Relaxed point defects in GeCu2Zn5Cd2S10 (Pmm2)

Each is one defect in a periodic cell, named by the atoms that it adds and removes. Nearby atoms may have rearranged, and its site needn't be the most stable one. Unless it was free, the lattice is the bulk crystal's, which may come from another functional.

One Cd vacancy (Cd11Cu12Ge6S60Zn30, net moment 0.7 μB), relaxed in r2SCAN+rVV10:
119
Lattice="0 0 10.8545 11.4919 0 21.7089 0 19.2329 21.7089" pbc="T T T"
S 0.006 1.835 4.164
Ge 0 0.026 5.454
Zn 0.029 3.862 5.646
S 1.915 0.008 6.861
Cu 1.915 1.812 8.366
S 0.003 1.847 9.6
S 3.828 1.847 9.6
Ge 3.844 0.028 10.88
Zn 0.1 7.724 11.113
Zn 0.07 3.788 11.187
S 1.915 0.027 12.292
S 5.754 0.014 12.284
S 1.915 3.681 12.492
S 1.915 7.582 12.466
Cu 1.915 1.838 13.727
Cu 5.738 1.83 13.79
S 3.825 1.835 15.018
S 0.01 9.6 15.062
S 0.243 5.69 15.197
S 3.588 5.69 15.197
S 0.001 13.535 15.325
Ge 3.831 0.026 16.308
Ge 7.661 0.019 16.314
Zn 0.036 7.642 16.387
Zn 3.795 7.642 16.387
Zn 0.005 11.463 16.443
Zn 3.801 3.862 16.501
S 5.739 0.016 17.718
S 1.915 3.574 17.815
S 5.733 3.598 17.764
S 1.915 7.781 17.768
S 1.915 11.448 17.768
Cd 5.732 5.701 19.137
Cd 1.915 13.532 19.138
Cu 5.731 1.852 19.206
Cd 1.915 5.7 19.154
Zn 1.915 9.601 19.182
S 7.661 1.846 20.43
S 0.003 9.592 20.508
S 3.827 9.592 20.508
S 0.003 17.428 20.451
S 3.837 5.699 20.757
S 0.003 13.539 20.76
Ge 7.661 0.024 21.726
Ge 11.478 0.028 21.734
Zn 0.008 11.47 21.881
Zn 3.823 11.47 21.881
Zn 3.76 3.788 22.041
Zn 7.661 3.771 21.99
Zn 3.73 7.724 21.968
S 9.568 0.014 23.139
S 5.739 3.595 23.235
S 9.583 3.595 23.235
S 5.736 7.77 23.185
S 1.915 11.417 23.2
S 1.915 15.66 23.239
Zn 1.915 9.487 24.543
Cu 9.585 1.83 24.644
Cd 5.599 5.706 24.617
Zn 5.733 9.591 24.6
Cd 1.915 13.509 24.557
Cu 1.915 17.46 24.61
S 7.661 1.829 25.865
S 3.82 9.6 25.917
S 7.661 9.615 25.915
S 0.001 17.428 25.874
S 7.661 5.7 26.105
S 3.83 13.535 26.18
Zn 7.661 7.716 27.29
Zn 3.826 11.463 27.297
Zn 7.661 3.78 27.366
Zn 0 15.505 27.381
Zn 3.831 15.505 27.381
S 9.583 0.016 28.572
S 9.589 3.598 28.618
S 5.727 7.762 28.576
S 9.596 7.762 28.576
S 5.74 11.439 28.622
S 1.915 15.658 28.659
S 5.743 15.657 28.663
Cd 9.591 5.701 29.991
Zn 5.728 9.576 30.019
Zn 9.595 9.576 30.019
Cd 5.74 13.526 29.991
Cu 9.591 1.852 30.06
Cu 1.915 17.438 30.057
S 7.661 9.596 31.331
S 3.828 17.428 31.305
S 7.661 5.698 31.589
S 11.486 5.699 31.611
S 3.828 13.539 31.615
S 7.661 13.538 31.604
Zn 7.661 11.471 32.723
Zn 7.661 7.726 32.757
Zn 3.834 15.509 32.817
Zn 7.661 15.506 32.811
S 9.586 7.77 34.04
S 5.748 11.444 34.041
S 9.574 11.444 34.041
S 5.749 15.658 34.091
Cd 5.748 13.526 35.418
Cd 9.575 13.526 35.418
Cd 9.723 5.706 35.471
Zn 9.59 9.591 35.455
Cu 5.746 17.443 35.488
S 3.83 17.428 36.728
S 7.661 17.423 36.732
S 7.661 13.538 37.041
Zn 7.661 11.476 38.169
Zn 7.661 15.507 38.245
S 9.583 11.439 39.476
S 9.58 15.657 39.517
Cd 9.582 13.526 40.845
Cu 5.741 17.441 40.914
Cu 9.582 17.441 40.914
S 7.661 17.426 42.15
Zn 11.489 15.509 43.672
S 9.574 15.658 44.945
Cu 9.576 17.443 46.342
